Relaxed crystal structures

Pd5AuBi2 (Pmma), relaxed in r2SCAN:
{"group": "Pmma", "cell": {"a": 9.408, "b": 6.335, "c": 4.796}, "sites": [["Pd", "2a", 0, 0, 0], ["Pd", "4h", 0, 0.2462, 0.5], ["Pd", "4k", 0.25, 0.2464, 0.0999], ["Au", "2f", 0.25, 0.5, 0.5817], ["Bi", "2b", 0, 0.5, 0], ["Bi", "2e", 0.25, 0, 0.5982]]}

Tl5PbBi2 (Pbam), relaxed in r2SCAN:
{"group": "Pbam", "cell": {"a": 7.082, "b": 14.233, "c": 4.957}, "sites": [["Tl", "2a", 0, 0, 0], ["Tl", "4g", 0.0106, 0.2531, 0], ["Tl", "4h", 0.2369, 0.8739, 0.5], ["Pb", "2c", 0, 0.5, 0], ["Bi", "4h", 0.2365, 0.6212, 0.5]]}

AuTl5Bi2 (C2/c), relaxed in r2SCAN:
{"group": "C2/c", "cell": {"a": 16.018, "b": 9.34, "c": 6.731, "beta": 105.44}, "sites": [["Au", "4c", 0.25, 0.25, 0], ["Tl", "4e", 0, 0.547, 0.25], ["Tl", "8f", 0.0962, 0.1173, 0.6385], ["Tl", "8f", 0.2106, 0.4317, 0.5753], ["Bi", "8f", 0.1012, 0.24, 0.1474]]}

CsTl5Bi2 (Immm), relaxed in r2SCAN:
{"group": "Immm", "cell": {"a": 4.626, "b": 9.319, "c": 13.859}, "sites": [["Cs", "2a", 0, 0, 0], ["Tl", "2d", 0.5, 0, 0.5], ["Tl", "8l", 0, 0.1891, 0.358], ["Bi", "4j", 0.5, 0, 0.2477]]}

Cs5AuBi2 (R-3m), relaxed in r2SCAN:
{"group": "R-3m", "cell": {"a": 6.561, "c": 30.879}, "sites": [["Cs", "3a", 0, 0, 0], ["Cs", "6c", 0, 0, 0.1394], ["Cs", "6c", 0, 0, 0.2844], ["Au", "3b", 0, 0, 0.5], ["Bi", "6c", 0, 0, 0.4111]]}

LiPd5Bi2 (Pmma), relaxed in r2SCAN:
{"group": "Pmma", "cell": {"a": 9.36, "b": 6.026, "c": 4.88}, "sites": [["Li", "2a", 0, 0, 0], ["Pd", "2f", 0.25, 0.5, 0.3749], ["Pd", "4h", 0, 0.245, 0.5], ["Pd", "4k", 0.25, 0.2486, 0.8662], ["Bi", "2b", 0, 0.5, 0], ["Bi", "2e", 0.25, 0, 0.3776]]}
